Relaxed point defects in V5Co (Cmmm)

Each is one defect in a periodic cell, named by the atoms that it adds and removes. Nearby atoms may have rearranged, and its site needn't be the most stable one. Unless it was free, the lattice is the bulk crystal's, which may come from another functional.

One Co vacancy (Co9V50, net moment 0.8 μB), relaxed in r2SCAN:
59
Lattice="-7.3831 6.144 0 -14.7662 0 0 -5.9065 0 8.4024" pbc="T T T"
V -8.86 0 -0.001
V -5.907 0 0.015
V -16.244 2.041 0.016
V -10.335 2.039 0.017
V -7.387 2.05 0.013
V -4.426 2.051 0.007
V -17.718 4.105 0.017
V -14.77 4.094 0.013
V -11.809 4.093 0.007
V -8.861 4.103 0.016
V -14.732 0 0.05
V -11.849 0 0.05
Co -10.253 0 2.101
Co -7.383 0 2.102
Co -4.43 0 2.099
Co -1.56 0 2.101
V -14.724 1.891 2.102
V -11.855 1.891 2.099
V -17.733 2.022 2.097
V -8.846 2.022 2.104
V -5.906 2.043 2.101
V -16.229 4.122 2.104
V -13.29 4.101 2.101
V -10.35 4.122 2.097
V -19.238 4.253 2.099
V -7.341 4.253 2.102
V -14.73 0 4.151
V -11.847 0 4.151
V -8.861 0 4.211
V -5.905 0 4.187
V -2.953 0 4.202
V -16.244 2.039 4.185
V -10.335 2.041 4.185
V -19.192 2.05 4.188
V -13.289 2.075 4.24
V -7.387 2.051 4.194
V -20.672 4.069 4.24
V -17.718 4.103 4.185
V -14.77 4.093 4.194
V -11.809 4.094 4.188
V -8.861 4.105 4.185
Co -16.243 0 6.302
Co -13.287 0 6.313
Co -10.343 0 6.307
Co -7.376 0 6.297
Co -4.432 0 6.291
V -20.679 2 6.297
V -17.715 2 6.293
V -14.77 2 6.31
V -11.806 2 6.307
V -8.86 2.016 6.302
V -22.153 4.144 6.31
V -19.189 4.144 6.307
V -16.243 4.128 6.302
V -13.296 4.144 6.297
V -10.332 4.144 6.293
V -8.859 0 8.393
V -19.197 2.075 8.364
V -11.814 4.069 8.364

Cu in place of one V atom (Co10CuV49, net moment 3 μB), relaxed in r2SCAN:
60
Lattice="-7.3831 6.144 0 -14.7662 0 0 -5.9065 0 8.4024" pbc="T T T"
Cu -14.763 0.001 0.001
V -11.818 0.003 0.006
V -8.843 0.003 0.002
V -5.915 0.002 0.001
V -10.355 2.036 0.001
V -4.404 2.035 0.002
V -16.264 2.078 0.001
V -13.262 2.077 0.002
V -7.379 2.067 0.002
V -17.738 4.113 0.001
V -14.762 4.081 0.002
V -11.787 4.113 0.002
V -8.881 4.069 0.001
V -5.879 4.07 0.002
Co -13.241 0.003 2.112
Co -10.333 0.003 2.101
Co -7.375 0.002 2.108
Co -4.427 0.002 2.104
Co -1.52 0.003 2.11
V -17.716 2.017 2.099
V -14.761 1.966 2.078
V -11.805 2.02 2.103
V -8.855 2.011 2.096
V -5.906 2.014 2.096
V -19.189 4.13 2.103
V -16.238 4.138 2.095
V -13.289 4.135 2.096
V -10.333 4.132 2.1
V -7.378 4.182 2.079
V -17.715 0.003 4.203
V -14.764 0.003 4.204
V -11.818 0.003 4.194
V -8.846 0.003 4.212
V -5.899 0.003 4.201
V -19.199 2.05 4.212
V -16.231 2.049 4.193
V -13.291 2.053 4.193
V -10.332 2.051 4.203
V -7.373 2.053 4.213
V -20.675 4.096 4.193
V -17.715 4.097 4.203
V -14.755 4.096 4.213
V -11.816 4.099 4.212
V -8.848 4.099 4.193
Co -19.145 0.003 6.295
Co -16.238 0.003 6.301
Co -13.288 0.002 6.299
Co -10.33 0.002 6.305
Co -7.423 0.003 6.293
V -20.669 1.967 6.327
V -17.714 2.016 6.306
V -14.759 2.013 6.309
V -11.809 2.011 6.311
V -8.859 2.02 6.303
V -22.142 4.136 6.31
V -19.193 4.138 6.311
V -16.242 4.129 6.302
V -10.331 4.133 6.306
V -13.286 4.182 6.326
V -8.846 0.002 8.399

Cu in place of one Co atom (Co9CuV50, net moment 2.1 μB), relaxed in r2SCAN:
60
Lattice="-7.3831 6.144 0 -14.7662 0 0 -5.9065 0 8.4024" pbc="T T T"
V -2.957 0 0
V -13.29 2.039 0.009
V -7.378 2.052 0
V -4.434 2.053 0.002
V -14.761 4.092 0
V -11.817 4.091 0.002
V -5.907 4.105 0.009
Cu -13.29 0 2.101
Co -10.326 0 2.101
Co -7.378 0 2.1
Co -4.435 0 2.101
Co -1.487 0 2.1
V -17.72 1.996 2.101
V -14.799 2.031 2.099
V -11.78 2.031 2.102
V -8.859 1.996 2.1
V -5.906 2.008 2.101
V -19.163 4.113 2.102
V -16.242 4.148 2.1
V -13.29 4.136 2.101
V -10.337 4.148 2.101
V -7.416 4.113 2.099
V -14.797 0 4.216
V -11.781 0 4.22
V -8.856 0 4.201
V -5.906 0 4.203
V -2.959 0 4.203
V -13.289 2.039 4.192
V -19.201 2.052 4.201
V -16.242 2.053 4.203
V -10.336 2.053 4.205
V -7.379 2.053 4.199
V -20.673 4.105 4.192
V -17.719 4.091 4.205
V -14.762 4.091 4.199
V -11.818 4.092 4.201
V -8.859 4.091 4.203
Co -16.243 0 6.302
Co -13.287 0 6.3
Co -10.333 0 6.308
Co -7.387 0 6.295
Co -4.433 0 6.303
V -20.672 2.006 6.302
V -17.722 2.002 6.305
V -14.764 2.002 6.299
V -11.814 2.006 6.302
V -8.86 2.004 6.302
V -22.147 4.142 6.299
V -19.197 4.138 6.302
V -16.243 4.14 6.302
V -13.289 4.138 6.302
V -10.339 4.142 6.305
V -17.689 0 8.388
V -14.76 0 8.4
V -11.813 0 8.401
V -5.938 0 8.383
V -22.149 2.053 8.399
V -16.243 2.053 8.401
V -23.626 4.091 8.401
V -14.766 4.091 8.399

Sb in place of one V atom (Co10SbV49, net moment 3.7 μB), relaxed in r2SCAN:
60
Lattice="-7.3831 6.144 0 -14.7662 0 0 -5.9065 0 8.4024" pbc="T T T"
V -7.385 2.049 0.002
V -10.328 2.054 0.008
V -4.437 2.056 0.005
V -7.384 6.118 0.004
Co -10.353 0.024 2.101
Co -7.383 0.019 2.101
Co -4.413 0.024 2.1
V -17.711 2.021 2.1
Sb -14.766 2.009 2.101
V -11.821 2.021 2.101
V -8.86 2.006 2.1
V -5.906 2.006 2.101
V -19.208 4.14 2.1
V -10.324 4.14 2.101
V -7.383 4.113 2.101
V -16.307 4.218 2.101
V -13.226 4.218 2.1
Co -20.596 6.08 2.1
Co -8.936 6.08 2.101
V -11.796 0 4.224
V -8.85 0.002 4.205
V -7.381 2.049 4.199
V -19.204 2.054 4.194
V -10.33 2.056 4.196
V -20.682 4.093 4.213
V -17.735 4.106 4.208
V -14.768 4.1 4.206
V -11.801 4.101 4.21
V -8.845 4.097 4.208
V -22.148 6.118 4.197
V -13.297 6.141 4.203
V -10.357 6.14 4.224
V -16.304 2.034 4.284
V -13.231 2.03 4.284
Co -10.336 0 6.302
V -20.679 1.991 6.29
V -17.719 2.01 6.302
V -14.76 1.991 6.313
V -11.799 2.007 6.327
V -8.874 2.007 6.276
V -22.145 4.135 6.311
V -19.203 4.138 6.314
V -16.235 4.138 6.29
V -13.294 4.135 6.293
V -10.336 4.143 6.302
Co -23.611 6.139 6.301
Co -20.676 6.135 6.311
Co -14.763 6.135 6.293
Co -11.827 6.139 6.302
V -22.207 2.03 8.319
V -19.135 2.034 8.32
V -11.822 0.002 8.399
V -8.876 0 8.379
V -23.638 4.101 8.393
V -20.671 4.1 8.398
V -17.704 4.106 8.395
V -14.757 4.093 8.39
V -11.827 4.097 8.395
V -25.082 6.14 8.38
V -22.142 6.141 8.4

Sb in place of one Co atom (Co9SbV50, net moment 2.9 μB), relaxed in r2SCAN:
60
Lattice="-7.3831 6.144 0 -14.7662 0 0 -5.9065 0 8.4024" pbc="T T T"
V -2.976 0 0.002
V -13.289 2.038 0.003
V -5.906 4.106 0.003
Sb -13.29 0 2.101
Co -10.286 0 2.099
Co -7.37 0 2.098
Co -4.443 0 2.103
Co -1.527 0 2.102
V -17.721 1.982 2.104
V -8.859 1.982 2.097
V -5.906 1.986 2.101
V -14.857 2.109 2.103
V -11.723 2.109 2.099
V -19.106 4.035 2.099
V -7.473 4.035 2.103
V -16.242 4.162 2.097
V -13.29 4.158 2.101
V -10.337 4.162 2.104
V -8.837 0 4.199
V -5.907 0 4.216
V -2.981 0 4.217
V -19.209 2.048 4.217
V -13.29 2.038 4.198
V -7.372 2.045 4.215
V -16.254 2.066 4.22
V -10.324 2.064 4.216
V -20.673 4.106 4.198
V -17.707 4.08 4.216
V -14.755 4.099 4.215
V -11.826 4.095 4.217
V -8.871 4.078 4.22
V -14.864 0 4.268
V -11.713 0 4.272
Co -19.199 0 6.312
Co -16.243 0 6.302
Co -13.287 0 6.292
Co -10.325 0 6.3
Co -7.394 0 6.303
V -20.668 2.015 6.3
V -17.724 2.015 6.305
V -14.761 2.015 6.298
V -11.818 2.015 6.303
V -8.86 1.996 6.302
V -22.144 4.129 6.298
V -19.201 4.129 6.303
V -16.243 4.148 6.302
V -13.285 4.129 6.3
V -10.341 4.129 6.305
V -17.622 0 8.336
V -6.007 0 8.331
V -14.739 0 8.387
V -11.812 0 8.387
V -13.277 2.048 8.386
V -10.348 2.045 8.389
V -22.162 2.064 8.387
V -16.231 2.066 8.384
V -23.614 4.078 8.384
V -20.66 4.095 8.386
V -17.731 4.099 8.389
V -14.779 4.08 8.387

Zn in place of one V atom (Co10V49Zn, net moment 2.1 μB), relaxed in r2SCAN:
60
Lattice="-7.3831 6.144 0 -14.7662 0 0 -5.9065 0 8.4024" pbc="T T T"
V -11.823 0 0.003
V -5.919 0 0.001
Zn 0 0 0
V -7.383 2.046 0
V -4.408 2.025 0.001
V -16.274 2.104 0.001
V -8.891 4.04 0.001
V -14.766 4.098 0
V -11.791 4.119 0.001
Co -13.245 0 2.111
Co -10.339 0 2.101
Co -7.38 0 2.109
Co -4.429 0 2.107
Co -1.525 0 2.113
V -17.721 2.018 2.1
V -14.766 1.977 2.078
V -11.81 2.019 2.101
V -8.859 2.005 2.098
V -5.908 2.008 2.098
V -19.193 4.125 2.101
V -16.242 4.139 2.098
V -13.291 4.136 2.098
V -10.338 4.126 2.1
V -7.383 4.167 2.078
V -14.768 0 4.203
V -11.823 0 4.188
V -8.85 0 4.214
V -5.904 0 4.2
V -2.953 0 4.201
V -19.201 2.05 4.21
V -16.238 2.05 4.192
V -10.336 2.048 4.201
V -13.296 2.051 4.19
V -7.377 2.051 4.212
V -20.679 4.093 4.19
V -17.719 4.096 4.201
V -14.76 4.093 4.212
V -11.818 4.094 4.21
V -8.855 4.094 4.192
Co -19.148 0 6.289
Co -16.244 0 6.296
Co -13.293 0 6.293
Co -10.334 0 6.301
Co -7.428 0 6.291
V -20.673 1.977 6.324
V -17.718 2.018 6.303
V -14.764 2.008 6.305
V -11.814 2.005 6.304
V -8.863 2.019 6.302
V -22.147 4.136 6.305
V -19.197 4.139 6.304
V -16.246 4.125 6.302
V -10.334 4.126 6.303
V -13.29 4.167 6.324
V -14.753 0 8.402
V -8.85 0 8.399
V -16.264 2.025 8.401
V -19.165 2.104 8.401
V -11.781 4.04 8.401
V -23.647 4.119 8.401

Zn in place of one Co atom (Co9V50Zn, net moment 1.7 μB), relaxed in r2SCAN:
60
Lattice="-7.3831 6.144 0 -14.7662 0 0 -5.9065 0 8.4024" pbc="T T T"
V -13.289 2.039 0.011
V -5.906 4.105 0.011
Zn -13.29 0 2.101
Co -10.329 0 2.101
Co -7.378 0 2.1
Co -4.435 0 2.101
Co -1.484 0 2.1
V -17.719 1.991 2.102
V -14.81 2.045 2.1
V -11.769 2.045 2.101
V -8.86 1.991 2.099
V -5.906 2 2.101
V -19.152 4.099 2.101
V -13.29 4.144 2.101
V -7.427 4.099 2.1
V -16.243 4.153 2.099
V -10.336 4.153 2.102
V -14.807 0 4.222
V -11.771 0 4.226
V -8.852 0 4.202
V -5.906 0 4.206
V -2.964 0 4.206
V -13.29 2.039 4.19
V -7.378 2.05 4.202
V -19.202 2.051 4.205
V -16.245 2.056 4.207
V -10.333 2.056 4.207
V -20.673 4.105 4.19
V -17.716 4.088 4.207
V -14.761 4.094 4.202
V -11.819 4.093 4.205
V -8.862 4.088 4.207
Co -19.199 0 6.309
Co -16.243 0 6.302
Co -13.287 0 6.295
Co -10.333 0 6.305
Co -7.386 0 6.298
V -20.671 2.007 6.303
V -17.723 2.004 6.305
V -14.763 2.004 6.299
V -11.815 2.007 6.301
V -8.86 2.002 6.302
V -22.146 4.14 6.299
V -19.198 4.137 6.301
V -16.243 4.142 6.302
V -13.287 4.137 6.303
V -10.34 4.14 6.305
V -17.679 0 8.381
V -14.756 0 8.397
V -11.814 0 8.398
V -8.868 0 8.402
V -5.948 0 8.378
V -10.342 2.05 8.401
V -22.153 2.056 8.397
V -16.24 2.056 8.397
V -13.283 2.051 8.399
V -23.623 4.088 8.397
V -20.666 4.093 8.399
V -17.725 4.094 8.401
V -14.77 4.088 8.397

Ge in place of one V atom (Co10GeV49, net moment 3.3 μB), relaxed in r2SCAN:
60
Lattice="-7.3831 6.144 0 -14.7662 0 0 -5.9065 0 8.4024" pbc="T T T"
V -14.766 0.002 0.033
V -7.384 2.049 0.003
V -10.342 2.054 0.007
V -4.423 2.054 0.006
V -14.765 4.083 0.01
V -11.807 4.096 0.003
V -16.241 6.139 0.003
V -13.294 6.14 0.002
Co -10.35 0.018 2.102
Co -7.383 0.009 2.101
Co -4.416 0.018 2.099
V -17.681 2.012 2.098
Ge -14.766 2.013 2.101
V -11.852 2.012 2.103
V -8.865 2.007 2.1
V -5.901 2.007 2.101
V -7.383 4.116 2.101
V -19.204 4.15 2.101
V -16.27 4.173 2.099
V -13.262 4.173 2.102
V -10.328 4.15 2.1
Co -20.648 6.12 2.102
Co -8.884 6.12 2.099
V -17.733 0.003 4.219
V -14.766 0.002 4.168
V -11.804 0.004 4.22
V -16.266 2.035 4.231
V -13.269 2.034 4.233
V -7.382 2.049 4.199
V -19.191 2.054 4.194
V -10.343 2.054 4.195
V -20.68 4.099 4.21
V -17.726 4.096 4.198
V -14.767 4.083 4.192
V -11.811 4.094 4.203
V -8.848 4.102 4.202
V -16.238 6.14 4.199
V -13.291 6.139 4.198
Co -16.231 0 6.294
Co -4.441 0 6.31
V -20.677 1.992 6.3
V -17.719 2.01 6.302
V -14.762 1.992 6.304
V -11.803 2.008 6.323
V -8.87 2.008 6.281
V -22.144 4.134 6.31
V -19.202 4.131 6.317
V -16.237 4.131 6.287
V -13.295 4.134 6.294
V -10.336 4.14 6.302
Co -20.677 6.139 6.304
Co -17.719 6.142 6.302
Co -14.762 6.139 6.3
V -17.706 0.003 8.385
V -8.868 0.004 8.383
V -22.169 2.034 8.371
V -19.173 2.035 8.373
V -23.628 4.094 8.4
V -14.759 4.099 8.393
V -11.824 4.102 8.401

Ge in place of one Co atom (Co9GeV50, net moment 2.2 μB), relaxed in r2SCAN:
60
Lattice="-7.3831 6.144 0 -14.7662 0 0 -5.9065 0 8.4024" pbc="T T T"
V -13.285 2.023 0.023
V -5.902 4.125 0.023
Ge -13.285 0.002 2.102
Co -10.296 0.002 2.102
Co -7.372 0.002 2.1
Co -4.432 0.002 2.104
Co -1.509 0.002 2.102
V -17.72 1.996 2.104
V -14.813 2.048 2.102
V -11.758 2.048 2.102
V -8.851 1.996 2.1
V -5.902 2 2.102
V -19.141 4.1 2.102
V -13.286 4.149 2.102
V -7.43 4.101 2.102
V -16.235 4.153 2.1
V -10.336 4.153 2.104
V -14.814 0.002 4.222
V -11.757 0.002 4.225
V -8.842 0.002 4.205
V -5.902 0.002 4.211
V -2.964 0.002 4.214
V -13.286 2.023 4.181
V -19.2 2.057 4.211
V -16.247 2.06 4.21
V -10.323 2.058 4.21
V -7.371 2.056 4.206
V -20.669 4.125 4.181
V -17.706 4.09 4.21
V -14.754 4.093 4.206
V -11.817 4.092 4.211
V -8.864 4.089 4.21
Co -19.195 0.002 6.318
Co -16.239 0.002 6.303
Co -13.283 0.002 6.289
Co -10.331 0.002 6.301
Co -7.381 0.002 6.306
V -20.664 2.014 6.304
V -17.721 2.01 6.31
V -14.757 2.01 6.297
V -11.813 2.014 6.302
V -8.856 2.004 6.303
V -22.14 4.139 6.297
V -19.196 4.135 6.302
V -16.239 4.145 6.303
V -13.281 4.135 6.304
V -10.338 4.139 6.31
V -17.663 0.002 8.385
V -14.747 0.002 8.393
V -11.809 0.002 8.396
V -8.869 0.002 8.401
V -5.954 0.002 8.381
V -22.154 2.058 8.396
V -16.23 2.06 8.396
V -13.277 2.057 8.395
V -10.34 2.056 8.401
V -23.613 4.089 8.396
V -20.66 4.092 8.395
V -17.723 4.093 8.401
V -14.771 4.09 8.396

Hg in place of one V atom (Co10HgV49, net moment 3.4 μB), relaxed in r2SCAN:
60
Lattice="-7.3831 6.144 0 -14.7662 0 0 -5.9065 0 8.4024" pbc="T T T"
V -11.784 0 0.002
V -8.835 0 0
V -5.931 0 0
Hg 0 0 0
V -7.383 2.032 0
V -4.414 2.014 0.002
V -16.316 2.16 0.002
V -8.933 3.984 0.002
V -14.766 4.112 0
V -11.797 4.13 0.002
Co -10.334 0 2.106
Co -7.379 0 2.119
Co -4.436 0 2.115
V -17.727 2.026 2.105
V -14.765 1.998 2.099
V -11.804 2.025 2.104
V -8.858 1.999 2.105
V -5.909 2.004 2.103
V -19.187 4.119 2.104
V -16.241 4.145 2.105
V -13.293 4.14 2.103
V -10.344 4.118 2.105
V -7.382 4.146 2.099
Co -13.194 0 2.167
Co -1.574 0 2.17
V -14.766 0 4.204
V -11.816 0 4.193
V -8.857 0 4.21
V -5.907 0 4.198
V -2.953 0 4.201
V -10.336 2.045 4.201
V -19.205 2.056 4.207
V -16.234 2.056 4.195
V -13.297 2.052 4.188
V -7.375 2.052 4.214
V -20.68 4.092 4.188
V -17.719 4.099 4.201
V -14.758 4.092 4.214
V -11.822 4.088 4.207
V -8.851 4.088 4.195
Co -19.099 0 6.233
Co -7.479 0 6.236
Co -16.237 0 6.287
Co -13.294 0 6.284
Co -10.338 0 6.297
V -20.674 1.998 6.303
V -17.712 2.026 6.298
V -14.763 2.004 6.299
V -11.815 1.999 6.297
V -8.868 2.025 6.298
V -22.146 4.14 6.299
V -19.198 4.145 6.297
V -16.252 4.119 6.298
V -13.291 4.146 6.303
V -10.329 4.118 6.298
V -8.889 0 8.401
V -16.258 2.014 8.4
V -19.123 2.16 8.4
V -11.74 3.984 8.4
V -23.641 4.13 8.4

Hg in place of one Co atom (Co9HgV50, net moment 4 μB), relaxed in r2SCAN:
60
Lattice="-7.3831 6.144 0 -14.7662 0 0 -5.9065 0 8.4024" pbc="T T T"
V -2.967 0 0.008
Hg -13.29 0 2.101
Co -10.329 0 2.098
Co -7.365 0 2.099
Co -4.448 0 2.102
Co -1.484 0 2.103
V -17.71 1.975 2.104
V -8.869 1.975 2.097
V -5.906 1.992 2.101
V -14.854 2.129 2.101
V -11.725 2.129 2.1
V -19.109 4.015 2.1
V -7.471 4.015 2.101
V -16.252 4.169 2.097
V -13.29 4.152 2.101
V -10.327 4.169 2.104
V -8.846 0 4.193
V -5.909 0 4.215
V -2.971 0 4.206
V -19.208 2.047 4.212
V -7.373 2.045 4.212
V -16.242 2.064 4.217
V -13.29 2.058 4.206
V -10.335 2.061 4.213
V -20.673 4.086 4.206
V -17.718 4.083 4.213
V -14.756 4.099 4.212
V -11.825 4.097 4.212
V -8.859 4.08 4.217
V -14.857 0 4.285
V -11.718 0 4.29
Co -19.196 0 6.305
Co -16.243 0 6.302
Co -13.289 0 6.298
Co -10.321 0 6.311
Co -7.399 0 6.293
V -20.668 2.011 6.303
V -17.723 2.012 6.302
V -14.762 2.012 6.301
V -11.817 2.011 6.301
V -8.86 1.994 6.302
V -22.145 4.132 6.301
V -19.2 4.133 6.301
V -16.243 4.15 6.302
V -13.285 4.133 6.303
V -10.34 4.132 6.302
V -17.628 0 8.319
V -6.001 0 8.313
V -14.749 0 8.397
V -11.81 0 8.388
V -13.278 2.047 8.392
V -10.347 2.045 8.392
V -22.151 2.061 8.391
V -19.195 2.058 8.397
V -16.244 2.064 8.387
V -23.627 4.08 8.387
V -20.661 4.097 8.392
V -17.73 4.099 8.392
V -14.767 4.083 8.391
V -11.812 4.086 8.397

As in place of one V atom (AsCo10V49, net moment 3.6 μB), relaxed in r2SCAN:
60
Lattice="-7.3831 6.144 0 -14.7662 0 0 -5.9065 0 8.4024" pbc="T T T"
V -7.384 2.049 0.002
V -10.342 2.055 0.007
V -4.424 2.056 0.006
V -17.72 4.095 -0.001
V -14.765 4.09 0.01
V -11.808 4.097 0.003
V -22.15 6.136 0.029
V -16.243 6.14 0.004
V -13.293 6.142 0.002
Co -10.346 0.017 2.102
Co -7.383 0.008 2.101
Co -4.42 0.017 2.099
V -17.688 2.013 2.099
As -14.766 2.028 2.101
V -11.844 2.013 2.103
V -8.865 2.008 2.1
V -5.901 2.008 2.101
V -7.383 4.113 2.101
V -19.205 4.154 2.101
V -16.269 4.171 2.099
V -13.263 4.171 2.102
V -10.327 4.154 2.1
Co -20.644 6.116 2.102
Co -8.888 6.116 2.1
V -17.732 0.006 4.22
V -11.805 0.006 4.221
V -16.26 2.032 4.222
V -13.275 2.029 4.225
V -7.383 2.049 4.199
V -19.191 2.055 4.194
V -10.342 2.056 4.195
V -20.68 4.097 4.212
V -17.724 4.097 4.198
V -14.767 4.09 4.191
V -11.812 4.095 4.202
V -8.849 4.101 4.205
V -22.149 6.136 4.172
V -16.24 6.142 4.199
V -13.29 6.14 4.197
Co -16.231 0.001 6.295
Co -4.442 0.001 6.309
V -20.676 1.992 6.301
V -17.719 2.009 6.302
V -14.763 1.992 6.303
V -11.804 2.007 6.32
V -8.869 2.007 6.284
V -22.144 4.133 6.311
V -19.201 4.131 6.318
V -16.238 4.131 6.285
V -13.295 4.133 6.292
V -10.336 4.14 6.302
Co -20.677 6.138 6.306
Co -17.719 6.143 6.302
Co -14.761 6.138 6.298
V -17.706 0.006 8.384
V -8.868 0.006 8.383
V -22.164 2.029 8.379
V -19.179 2.032 8.382
V -14.759 4.097 8.391
V -11.824 4.101 8.399

As in place of one Co atom (AsCo9V50, net moment 2.5 μB), relaxed in r2SCAN:
60
Lattice="-7.3831 6.144 0 -14.7662 0 0 -5.9065 0 8.4024" pbc="T T T"
V -13.289 2.017 0.02
V -5.906 4.127 0.02
As -13.29 0 2.101
Co -10.255 0 2.101
Co -7.374 0 2.098
Co -4.439 0 2.103
Co -1.558 0 2.1
V -17.732 2.001 2.103
V -14.819 2.032 2.1
V -11.76 2.032 2.101
V -8.847 2.001 2.098
V -5.906 2.005 2.101
V -19.144 4.112 2.101
V -16.231 4.143 2.098
V -13.29 4.139 2.101
V -10.349 4.143 2.103
V -7.436 4.112 2.1
V -14.824 0 4.215
V -11.756 0 4.218
V -8.841 0 4.207
V -5.906 0 4.208
V -2.974 0 4.217
V -13.29 2.017 4.181
V -19.206 2.057 4.211
V -16.254 2.055 4.207
V -10.324 2.054 4.207
V -7.374 2.056 4.205
V -20.673 4.127 4.181
V -17.707 4.09 4.207
V -14.757 4.088 4.205
V -11.823 4.087 4.211
V -8.871 4.089 4.207
Co -19.201 0 6.317
Co -16.243 0 6.302
Co -13.284 0 6.287
Co -10.336 0 6.297
Co -7.384 0 6.306
V -20.669 2.012 6.302
V -17.725 2.008 6.31
V -14.761 2.008 6.294
V -11.817 2.012 6.302
V -8.86 2.004 6.302
V -22.144 4.136 6.294
V -19.2 4.132 6.302
V -16.243 4.14 6.302
V -13.286 4.132 6.302
V -10.342 4.136 6.31
V -17.662 0 8.389
V -14.746 0 8.387
V -11.813 0 8.395
V -8.879 0 8.396
V -5.964 0 8.385
V -22.161 2.054 8.396
V -16.231 2.055 8.396
V -13.279 2.057 8.393
V -10.345 2.056 8.398
V -23.614 4.089 8.396
V -20.663 4.087 8.393
V -17.728 4.088 8.398
V -14.778 4.09 8.396
